Relaxed structures: F-43m InSb(110) on P3121 BaZnO2(10-10)

4 cells of InSb(110) on 3 of BaZnO2(10-10), with [001] along [0001]; the film is strained by +2.7% and −4.7% in the plane and +0.1% along its normal. The learned potential PET-MAD placed the film on the substrate, for up to three pairs of terminations. DFT then relaxed up to 6 Å on each side of the interface, with the rest of the substrate held and the rest of the film rigid, and the same atoms of each slab alone.

The interface (36 Ba, 40 In, 72 O, 40 Sb and 36 Zn atoms), relaxed in r2SCAN+rVV10:
224
Lattice="0 6.7012 0 -17.5882 0 0 0 0 56" pbc="T T F"
Ba -16.614 6.277 6.835
Ba -10.751 6.277 6.835
Ba -4.889 6.277 6.835
O -13.058 0.009 7.319
O -7.196 0.009 7.319
O -1.333 0.009 7.319
O -15.488 4.282 7.819
O -9.625 4.282 7.819
O -3.762 4.282 7.819
Zn -14.107 5.579 8.42
Zn -8.244 5.579 8.42
Zn -2.381 5.579 8.42
Ba -13.847 2.219 8.462
Ba -7.984 2.219 8.462
Ba -2.122 2.219 8.462
O -15.556 0.324 9.038
O -9.693 0.324 9.038
O -3.83 0.324 9.038
O -13.349 4.763 10.001
O -7.486 4.763 10.001
O -1.623 4.763 10.001
Ba -16.554 4.463 10.219
Ba -10.692 4.463 10.219
Ba -4.829 4.463 10.219
Zn -16.405 1.115 10.559
Zn -10.542 1.115 10.559
Zn -4.679 1.115 10.559
O -12.244 1.979 10.583
O -6.381 1.979 10.583
O -0.518 1.979 10.583
O -15.15 2.486 11.356
O -9.287 2.486 11.356
O -3.425 2.486 11.356
Zn -13.437 3.363 11.418
Zn -7.574 3.363 11.418
Zn -1.711 3.363 11.418
Ba -13.647 0.011 11.778
Ba -7.784 0.011 11.778
Ba -1.921 0.011 11.778
O -16.276 6.441 12.027
O -10.413 6.441 12.027
O -4.55 6.441 12.027
O -12.544 4.189 12.901
O -6.682 4.189 12.901
O -0.819 4.189 12.901
Ba -16.684 2.234 13.533
Ba -10.821 2.234 13.533
Ba -4.959 2.234 13.533
Zn -17.087 5.584 13.533
Zn -11.225 5.584 13.533
Zn -5.362 5.584 13.533
O -12.544 0.278 14.165
O -6.682 0.278 14.165
O -0.819 0.278 14.165
O -16.261 4.746 15.046
O -10.398 4.746 15.046
O -4.535 4.746 15.046
Ba -13.643 4.467 15.289
Ba -7.781 4.467 15.289
Ba -1.918 4.467 15.289
Zn -13.442 1.117 15.638
Zn -7.579 1.117 15.638
Zn -1.716 1.117 15.638
O -15.165 1.955 15.679
O -9.303 1.955 15.679
O -3.44 1.955 15.679
O -12.234 2.512 16.465
O -6.371 2.512 16.465
O -0.509 2.512 16.465
Zn -16.373 3.351 16.505
Zn -10.51 3.351 16.505
Zn -4.647 3.351 16.505
Ba -16.575 0 16.855
Ba -10.712 0 16.855
Ba -4.849 0 16.855
O -13.329 6.423 17.097
O -7.467 6.423 17.097
O -1.604 6.423 17.097
O -15.476 4.189 17.978
O -9.613 4.189 17.978
O -3.75 4.189 17.978
Ba -13.753 2.234 18.61
Ba -7.89 2.234 18.61
Ba -2.027 2.234 18.61
Zn -14.156 5.584 18.61
Zn -8.293 5.584 18.61
Zn -2.43 5.584 18.61
O -15.476 0.278 19.243
O -9.613 0.278 19.243
O -3.75 0.278 19.243
O -13.329 4.746 20.124
O -7.467 4.746 20.124
O -1.604 4.746 20.124
Ba -16.575 4.467 20.366
Ba -10.712 4.467 20.366
Ba -4.849 4.467 20.366
Zn -16.373 1.117 20.715
Zn -10.51 1.117 20.715
Zn -4.647 1.117 20.715
O -12.234 1.955 20.756
O -6.371 1.955 20.756
O -0.509 1.955 20.756
O -9.28 2.495 21.489
O -15.165 2.514 21.551
O -3.415 2.496 21.556
Zn -13.436 3.339 21.582
Zn -7.578 3.334 21.573
Zn -1.688 3.364 21.619
Ba -1.865 0.036 21.883
Ba -7.804 6.682 21.897
Ba -13.677 6.678 21.956
O -10.404 6.441 22.151
O -4.499 6.426 22.194
O -16.363 6.453 22.154
O -6.6 4.089 23.006
O -12.521 4.177 23.031
O -0.873 4.243 23.145
Ba -10.769 2.184 23.641
Zn -5.315 5.481 23.629
Ba -4.863 2.076 23.709
Zn -11.214 5.613 23.687
Zn -17.134 5.717 23.727
Ba -16.514 2.333 23.843
O -6.689 0.138 24.306
O -12.579 0.227 24.316
O -0.961 0.376 24.415
O -4.509 4.34 24.936
O -10.183 4.628 24.901
O -15.961 4.837 24.929
Ba -13.504 4.356 25.448
Ba -7.608 4.473 25.385
Ba -2.112 4.725 25.355
Zn -7.559 1.187 25.561
O -9.032 2.266 25.599
Zn -13.212 1.06 25.874
Zn -1.266 1.459 25.943
O -14.838 2.079 25.894
O -3.05 2.243 26.432
Zn -10.337 3.475 26.401
O -17.566 2.798 26.468
O -6.279 2.329 26.646
Zn -16.841 4.595 26.569
O -11.916 2.467 26.653
Zn -4.685 3.405 26.673
In -15.939 1.708 27.661
Sb -9.279 6.278 27.922
Sb -4.886 5.812 28.061
Sb -0.319 6.388 28.113
Sb -13.846 6.425 28.223
In -2.905 1.065 28.252
In -6.883 1.141 28.358
In -11.517 1.251 28.388
Sb -15.777 2.954 30.286
In -9.145 4.836 30.339
Sb -2.533 2.904 30.383
In -13.611 4.712 30.421
In -0.328 4.719 30.433
Sb -7.008 2.977 30.471
Sb -11.332 3.083 30.495
In -4.744 4.598 30.554
In -15.788 1.36 32.737
In -11.391 1.36 32.737
In -6.994 1.36 32.737
In -2.597 1.36 32.737
Sb -13.59 6.331 32.737
Sb -9.193 6.331 32.737
Sb -4.795 6.331 32.737
Sb -0.399 6.331 32.737
Sb -15.788 2.981 35.048
Sb -11.391 2.981 35.048
Sb -6.994 2.981 35.048
Sb -2.597 2.981 35.048
In -13.59 4.71 35.048
In -9.193 4.71 35.048
In -4.795 4.71 35.048
In -0.399 4.71 35.048
In -15.788 1.36 37.358
In -11.391 1.36 37.358
In -6.994 1.36 37.358
In -2.597 1.36 37.358
Sb -13.59 6.331 37.358
Sb -9.193 6.331 37.358
Sb -4.795 6.331 37.358
Sb -0.399 6.331 37.358
Sb -15.788 2.981 39.669
Sb -11.391 2.981 39.669
Sb -6.994 2.981 39.669
Sb -2.597 2.981 39.669
In -13.59 4.71 39.669
In -9.193 4.71 39.669
In -4.795 4.71 39.669
In -0.399 4.71 39.669
In -15.788 1.36 41.979
In -11.391 1.36 41.979
In -6.994 1.36 41.979
In -2.597 1.36 41.979
Sb -13.59 6.331 41.979
Sb -9.193 6.331 41.979
Sb -4.795 6.331 41.979
Sb -0.399 6.331 41.979
Sb -15.788 2.981 44.289
Sb -11.391 2.981 44.289
Sb -6.994 2.981 44.289
Sb -2.597 2.981 44.289
In -13.59 4.71 44.289
In -9.193 4.71 44.289
In -4.795 4.71 44.289
In -0.399 4.71 44.289
Sb -13.583 6.384 46.561
Sb -9.186 6.384 46.561
Sb -4.789 6.384 46.561
Sb -0.392 6.384 46.561
In -15.781 1.423 46.666
In -11.384 1.423 46.666
In -6.987 1.423 46.666
In -2.59 1.423 46.666
In -13.593 4.233 48.321
In -9.196 4.233 48.321
In -4.799 4.233 48.321
In -0.402 4.233 48.321
Sb -15.789 2.782 49.172
Sb -11.392 2.782 49.172
Sb -6.995 2.782 49.172
Sb -2.598 2.782 49.172

The strained slab of F-43m InSb(110) alone (40 In and 40 Sb atoms), relaxed in r2SCAN+rVV10:
80
Lattice="0 6.7012 0 -17.5882 0 0 0 0 34.56" pbc="T T F"
Sb -13.593 6.133 6.607
Sb -9.195 6.132 6.607
Sb -4.798 6.133 6.607
Sb -0.402 6.131 6.606
In -15.792 0.884 7.472
In -11.394 0.883 7.472
In -6.997 0.884 7.472
In -2.6 0.883 7.472
In -13.589 4.789 9.111
In -9.192 4.789 9.111
In -4.795 4.789 9.11
In -0.398 4.789 9.111
Sb -15.788 3.043 9.235
Sb -11.391 3.043 9.235
Sb -6.994 3.043 9.235
Sb -2.597 3.043 9.235
In -15.789 1.364 11.503
In -11.392 1.364 11.503
In -6.995 1.364 11.503
In -2.598 1.364 11.503
Sb -13.591 6.336 11.503
Sb -9.194 6.336 11.503
Sb -4.797 6.336 11.503
Sb -0.4 6.336 11.503
Sb -15.789 2.985 13.814
Sb -11.392 2.985 13.814
Sb -6.995 2.985 13.814
Sb -2.598 2.985 13.814
In -13.591 4.715 13.814
In -9.194 4.715 13.814
In -4.797 4.715 13.814
In -0.4 4.715 13.814
In -15.789 1.364 16.124
In -11.392 1.364 16.124
In -6.995 1.364 16.124
In -2.598 1.364 16.124
Sb -13.591 6.336 16.124
Sb -9.194 6.336 16.124
Sb -4.797 6.336 16.124
Sb -0.4 6.336 16.124
Sb -15.789 2.985 18.435
Sb -11.392 2.985 18.435
Sb -6.995 2.985 18.435
Sb -2.598 2.985 18.435
In -13.591 4.715 18.435
In -9.194 4.715 18.435
In -4.797 4.715 18.435
In -0.4 4.715 18.435
In -15.789 1.364 20.745
In -11.392 1.364 20.745
In -6.995 1.364 20.745
In -2.598 1.364 20.745
Sb -13.591 6.336 20.745
Sb -9.194 6.336 20.745
Sb -4.797 6.336 20.745
Sb -0.4 6.336 20.745
Sb -15.789 2.985 23.055
Sb -11.392 2.985 23.055
Sb -6.995 2.985 23.055
Sb -2.598 2.985 23.055
In -13.591 4.715 23.055
In -9.194 4.715 23.055
In -4.797 4.715 23.055
In -0.4 4.715 23.055
Sb -13.584 6.388 25.327
Sb -9.187 6.388 25.327
Sb -4.79 6.388 25.327
Sb -0.393 6.388 25.327
In -15.783 1.427 25.432
In -11.386 1.427 25.432
In -6.989 1.427 25.432
In -2.591 1.427 25.432
In -13.594 4.237 27.087
In -9.197 4.237 27.087
In -4.8 4.237 27.087
In -0.403 4.237 27.087
Sb -15.79 2.787 27.938
Sb -11.393 2.787 27.938
Sb -6.996 2.787 27.938
Sb -2.599 2.787 27.938

The interface (36 Ba, 40 In, 72 O, 40 Sb and 36 Zn atoms), relaxed in r2SCAN+rVV10:
224
Lattice="0 6.7012 0 -17.5882 0 0 0 0 56" pbc="T T F"
Ba -16.727 4.152 6.944
Ba -10.864 4.152 6.944
Ba -5.002 4.152 6.944
O -13.358 4.737 6.983
O -7.496 4.737 6.983
O -1.633 4.737 6.983
O -12.177 1.936 7.643
O -6.314 1.936 7.643
O -0.451 1.936 7.643
Zn -16.496 1.004 7.912
Zn -10.633 1.004 7.912
Zn -4.771 1.004 7.912
Zn -13.529 3.288 8.216
Zn -7.667 3.288 8.216
Zn -1.804 3.288 8.216
O -15.171 2.29 8.4
O -9.308 2.29 8.4
O -3.445 2.29 8.4
Ba -13.628 6.571 8.611
Ba -7.765 6.571 8.611
Ba -1.903 6.571 8.611
O -16.288 6.035 8.722
O -10.425 6.035 8.722
O -4.562 6.035 8.722
O -12.64 4.135 9.858
O -6.777 4.135 9.858
O -0.915 4.135 9.858
Zn -17.143 5.524 10.412
Zn -11.28 5.524 10.412
Zn -5.418 5.524 10.412
Ba -16.746 2.341 10.55
Ba -10.883 2.341 10.55
Ba -5.021 2.341 10.55
O -12.459 0.277 11.104
O -6.596 0.277 11.104
O -0.734 0.277 11.104
O -16.261 4.746 11.957
O -10.398 4.746 11.957
O -4.535 4.746 11.957
Ba -13.643 4.467 12.199
Ba -7.781 4.467 12.199
Ba -1.918 4.467 12.199
Zn -13.442 1.117 12.549
Zn -7.579 1.117 12.549
Zn -1.716 1.117 12.549
O -15.165 1.955 12.589
O -9.303 1.955 12.589
O -3.44 1.955 12.589
O -12.234 2.512 13.376
O -6.371 2.512 13.376
O -0.509 2.512 13.376
Zn -16.373 3.351 13.416
Zn -10.51 3.351 13.416
Zn -4.647 3.351 13.416
Ba -16.575 0 13.765
Ba -10.712 0 13.765
Ba -4.849 0 13.765
O -13.329 6.423 14.008
O -7.467 6.423 14.008
O -1.604 6.423 14.008
O -15.476 4.189 14.889
O -9.613 4.189 14.889
O -3.75 4.189 14.889
Ba -13.753 2.234 15.521
Ba -7.89 2.234 15.521
Ba -2.027 2.234 15.521
Zn -14.156 5.584 15.521
Zn -8.293 5.584 15.521
Zn -2.43 5.584 15.521
O -15.476 0.278 16.153
O -9.613 0.278 16.153
O -3.75 0.278 16.153
O -13.329 4.746 17.034
O -7.467 4.746 17.034
O -1.604 4.746 17.034
Ba -16.575 4.467 17.277
Ba -10.712 4.467 17.277
Ba -4.849 4.467 17.277
Zn -16.373 1.117 17.626
Zn -10.51 1.117 17.626
Zn -4.647 1.117 17.626
O -12.234 1.955 17.667
O -6.371 1.955 17.667
O -0.509 1.955 17.667
O -15.165 2.512 18.453
O -9.303 2.512 18.453
O -3.44 2.512 18.453
Zn -13.442 3.351 18.494
Zn -7.579 3.351 18.494
Zn -1.716 3.351 18.494
Ba -13.643 0 18.843
Ba -7.781 0 18.843
Ba -1.918 0 18.843
O -16.261 6.423 19.085
O -10.398 6.423 19.085
O -4.535 6.423 19.085
O -12.544 4.189 19.966
O -6.682 4.189 19.966
O -0.819 4.189 19.966
Ba -16.684 2.234 20.598
Ba -10.821 2.234 20.598
Ba -4.959 2.234 20.598
Zn -17.087 5.584 20.598
Zn -11.225 5.584 20.598
Zn -5.362 5.584 20.598
O -12.542 0.279 21.208
O -6.646 0.269 21.26
O -0.805 0.269 21.336
O -4.495 4.7 22.044
O -10.387 4.734 22.074
O -16.34 4.758 22.188
Ba -13.659 4.5 22.343
Ba -7.781 4.473 22.366
Ba -1.849 4.506 22.474
Zn -13.449 1.145 22.653
Zn -7.585 1.142 22.681
O -15.209 1.864 22.734
O -9.294 1.944 22.664
Zn -1.648 1.138 22.824
O -3.397 1.91 22.764
O -12.192 2.526 23.449
O -6.338 2.516 23.513
Zn -10.475 3.344 23.539
Zn -4.615 3.335 23.524
Zn -16.287 3.318 23.627
O -0.445 2.517 23.714
Ba -10.688 0.001 23.822
Ba -4.921 6.69 23.789
Ba -16.555 0 24.104
O -13.209 6.486 24.097
O -7.476 6.504 24.175
O -1.609 6.564 24.462
O -14.961 4.081 24.818
O -9.269 4.101 24.789
O -3.45 4.199 24.755
Zn -14.009 5.563 25.555
Zn -8.432 5.614 25.595
Ba -13.451 2.22 25.689
Ba -7.808 2.234 25.684
Ba -2.138 2.25 25.74
Zn -2.794 5.704 25.737
O -9.605 0.472 26.162
O -4.091 0.479 26.261
O -15.011 0.353 26.353
Sb -16.518 4.328 27.788
Sb -12.194 4.916 27.78
Sb -7.461 5.066 28.003
In -5.059 6.587 28.033
In -9.915 6.526 28.121
Sb -3.205 4.566 28.202
In -14.645 6.345 28.305
In -0.909 5.913 28.812
In -12.107 3.393 30.19
Sb -14.245 1.531 30.35
Sb -5.522 1.51 30.304
Sb -9.906 1.634 30.305
In -7.659 3.345 30.258
Sb -0.989 1.501 30.373
In -16.414 3.262 30.374
In -3.279 3.067 30.553
Sb -16.46 4.886 32.649
Sb -12.063 4.886 32.649
Sb -7.666 4.886 32.649
Sb -3.269 4.886 32.649
In -14.261 6.615 32.649
In -9.864 6.615 32.649
In -5.467 6.615 32.649
In -1.07 6.615 32.649
Sb -14.261 1.535 34.96
Sb -9.864 1.535 34.96
Sb -5.467 1.535 34.96
Sb -1.07 1.535 34.96
In -16.46 3.265 34.96
In -12.063 3.265 34.96
In -7.666 3.265 34.96
In -3.269 3.265 34.96
Sb -16.46 4.886 37.27
Sb -12.063 4.886 37.27
Sb -7.666 4.886 37.27
Sb -3.269 4.886 37.27
In -14.261 6.615 37.27
In -9.864 6.615 37.27
In -5.467 6.615 37.27
In -1.07 6.615 37.27
Sb -14.261 1.535 39.58
Sb -9.864 1.535 39.58
Sb -5.467 1.535 39.58
Sb -1.07 1.535 39.58
In -16.46 3.265 39.58
In -12.063 3.265 39.58
In -7.666 3.265 39.58
In -3.269 3.265 39.58
Sb -16.46 4.886 41.891
Sb -12.063 4.886 41.891
Sb -7.666 4.886 41.891
Sb -3.269 4.886 41.891
In -14.261 6.615 41.891
In -9.864 6.615 41.891
In -5.467 6.615 41.891
In -1.07 6.615 41.891
Sb -14.261 1.535 44.201
Sb -9.864 1.535 44.201
Sb -5.467 1.535 44.201
Sb -1.07 1.535 44.201
In -16.46 3.265 44.201
In -12.063 3.265 44.201
In -7.666 3.265 44.201
In -3.269 3.265 44.201
Sb -16.453 4.938 46.473
Sb -12.057 4.938 46.473
Sb -7.659 4.938 46.473
Sb -3.262 4.938 46.473
In -14.255 6.679 46.578
In -9.858 6.679 46.578
In -5.461 6.679 46.578
In -1.063 6.679 46.578
In -16.463 2.787 48.233
In -12.066 2.787 48.233
In -7.669 2.787 48.233
In -3.272 2.787 48.233
Sb -14.262 1.337 49.084
Sb -9.865 1.337 49.084
Sb -5.468 1.337 49.084
Sb -1.071 1.337 49.084

The interface (36 Ba, 40 In, 72 O, 40 Sb and 36 Zn atoms), relaxed in r2SCAN+rVV10:
224
Lattice="0 6.7012 0 -17.5882 0 0 0 0 56" pbc="T T F"
O -12.37 1.656 6.768
O -6.508 1.656 6.768
O -0.645 1.656 6.768
Zn -16.454 1.402 7.043
Zn -10.591 1.402 7.043
Zn -4.728 1.402 7.043
O -15.073 2.436 7.745
O -9.21 2.436 7.745
O -3.348 2.436 7.745
Zn -13.297 2.989 7.699
Zn -7.435 2.989 7.699
Zn -1.572 2.989 7.699
Ba -13.692 6.457 7.865
Ba -7.829 6.457 7.865
Ba -1.966 6.457 7.865
O -16.19 6.549 8.258
O -10.328 6.549 8.258
O -4.465 6.549 8.258
O -12.61 4.204 8.957
O -6.747 4.204 8.957
O -0.884 4.204 8.957
Zn -17.086 5.571 9.597
Zn -11.223 5.571 9.597
Zn -5.36 5.571 9.597
Ba -16.675 2.254 9.804
Ba -10.813 2.254 9.804
Ba -4.95 2.254 9.804
O -12.629 0.233 10.287
O -6.766 0.233 10.287
O -0.903 0.233 10.287
O -16.34 4.733 11.183
O -10.477 4.733 11.183
O -4.614 4.733 11.183
Ba -13.648 4.493 11.409
Ba -7.785 4.493 11.409
Ba -1.923 4.493 11.409
Zn -13.442 1.11 11.782
Zn -7.579 1.11 11.782
Zn -1.716 1.11 11.782
O -15.165 1.955 11.845
O -9.303 1.955 11.845
O -3.44 1.955 11.845
O -12.234 2.512 12.631
O -6.371 2.512 12.631
O -0.509 2.512 12.631
Zn -16.373 3.351 12.672
Zn -10.51 3.351 12.672
Zn -4.647 3.351 12.672
Ba -16.575 0 13.021
Ba -10.712 0 13.021
Ba -4.849 0 13.021
O -13.329 6.423 13.264
O -7.467 6.423 13.264
O -1.604 6.423 13.264
O -15.476 4.189 14.145
O -9.613 4.189 14.145
O -3.75 4.189 14.145
Ba -13.753 2.234 14.777
Ba -7.89 2.234 14.777
Ba -2.027 2.234 14.777
Zn -14.156 5.584 14.777
Zn -8.293 5.584 14.777
Zn -2.43 5.584 14.777
O -15.476 0.278 15.409
O -9.613 0.278 15.409
O -3.75 0.278 15.409
O -13.329 4.746 16.29
O -7.467 4.746 16.29
O -1.604 4.746 16.29
Ba -16.575 4.467 16.533
Ba -10.712 4.467 16.533
Ba -4.849 4.467 16.533
Zn -16.373 1.117 16.882
Zn -10.51 1.117 16.882
Zn -4.647 1.117 16.882
O -12.234 1.955 16.922
O -6.371 1.955 16.922
O -0.509 1.955 16.922
O -15.165 2.512 17.709
O -9.303 2.512 17.709
O -3.44 2.512 17.709
Zn -13.442 3.351 17.749
Zn -7.579 3.351 17.749
Zn -1.716 3.351 17.749
Ba -13.643 0 18.099
Ba -7.781 0 18.099
Ba -1.918 0 18.099
O -16.261 6.423 18.341
O -10.398 6.423 18.341
O -4.535 6.423 18.341
O -12.544 4.189 19.222
O -6.682 4.189 19.222
O -0.819 4.189 19.222
Ba -16.684 2.234 19.854
Ba -10.821 2.234 19.854
Ba -4.959 2.234 19.854
Zn -17.087 5.584 19.854
Zn -11.225 5.584 19.854
Zn -5.362 5.584 19.854
O -12.544 0.278 20.486
O -6.682 0.278 20.486
O -0.819 0.278 20.486
O -4.489 4.678 21.295
O -10.472 4.728 21.411
O -16.292 4.852 21.431
Ba -7.84 4.445 21.614
Ba -1.884 4.452 21.63
Ba -13.608 4.515 21.653
Zn -13.509 1.197 21.836
Zn -7.639 1.107 21.905
Zn -1.654 1.102 22.003
O -9.329 1.939 22.043
O -3.372 1.958 22.044
O -15.16 2.164 21.97
O -12.197 2.454 22.692
O -6.367 2.501 22.734
Zn -4.652 3.342 22.79
Zn -16.427 3.457 22.849
O -0.506 2.504 22.896
Zn -10.51 3.339 22.924
Ba -4.908 0.004 22.976
Ba -16.455 0.107 23.177
Ba -10.929 6.67 23.188
O -7.44 6.411 23.336
O -13.759 6.638 23.343
O -1.435 6.384 23.446
O -9.361 4.05 24.328
O -3.715 4.162 24.265
O -15.623 4.218 24.432
Ba -13.747 2.336 24.773
Zn -2.516 5.692 24.832
Ba -7.912 2.031 24.876
Ba -2.267 2.152 24.949
Zn -8.279 5.647 24.878
O -12.499 4.553 25.048
Zn -14.069 5.563 24.97
O -3.927 0.284 25.258
O -9.711 0.223 25.352
O -15.24 6.624 26.112
Ba -17.033 4.79 26.47
Ba -4.83 4.85 26.509
Ba -10.662 4.86 26.536
O -7.263 5.438 26.543
O -1.944 5.228 26.646
Sb -4.624 1.562 27.866
Sb -0.234 1.784 28.044
In -15.302 0.573 28.12
In -7.09 0.029 28.197
Sb -9.044 1.989 28.17
Sb -13.186 2.318 28.209
In -2.306 6.602 28.241
In -11.224 0.681 29.156
In -4.624 3.079 30.295
Sb -15.707 5.304 30.319
In -0.229 3.335 30.428
Sb -2.493 4.98 30.539
Sb -6.649 5.117 30.489
In -8.82 3.418 30.555
Sb -11.172 5.03 30.602
In -13.579 3.573 30.673
In -15.603 0.037 32.809
In -11.206 0.037 32.809
In -6.809 0.037 32.809
In -2.412 0.037 32.809
Sb -13.405 1.767 32.809
Sb -9.007 1.767 32.809
Sb -4.61 1.767 32.809
Sb -0.213 1.767 32.809
In -13.404 3.388 35.119
In -9.007 3.388 35.119
In -4.61 3.388 35.119
In -0.213 3.388 35.119
Sb -15.603 5.117 35.119
Sb -11.206 5.117 35.119
Sb -6.809 5.117 35.119
Sb -2.412 5.117 35.119
In -15.603 0.037 37.43
In -11.206 0.037 37.43
In -6.809 0.037 37.43
In -2.412 0.037 37.43
Sb -13.405 1.767 37.43
Sb -9.007 1.767 37.43
Sb -4.61 1.767 37.43
Sb -0.213 1.767 37.43
In -13.404 3.388 39.74
In -9.007 3.388 39.74
In -4.61 3.388 39.74
In -0.213 3.388 39.74
Sb -15.603 5.117 39.74
Sb -11.206 5.117 39.74
Sb -6.809 5.117 39.74
Sb -2.412 5.117 39.74
In -15.603 0.037 42.051
In -11.206 0.037 42.051
In -6.809 0.037 42.051
In -2.412 0.037 42.051
Sb -13.405 1.767 42.051
Sb -9.007 1.767 42.051
Sb -4.61 1.767 42.051
Sb -0.213 1.767 42.051
In -13.404 3.388 44.361
In -9.007 3.388 44.361
In -4.61 3.388 44.361
In -0.213 3.388 44.361
Sb -15.603 5.117 44.361
Sb -11.206 5.117 44.361
Sb -6.809 5.117 44.361
Sb -2.412 5.117 44.361
Sb -13.398 1.714 46.633
Sb -9.001 1.714 46.633
Sb -4.604 1.714 46.633
Sb -0.207 1.714 46.633
In -15.596 6.675 46.738
In -11.199 6.675 46.738
In -6.802 6.675 46.738
In -2.405 6.675 46.738
In -13.408 3.865 48.392
In -9.011 3.865 48.392
In -4.614 3.865 48.392
In -0.217 3.865 48.392
Sb -15.604 5.316 49.244
Sb -11.207 5.316 49.244
Sb -6.81 5.316 49.244
Sb -2.413 5.316 49.244
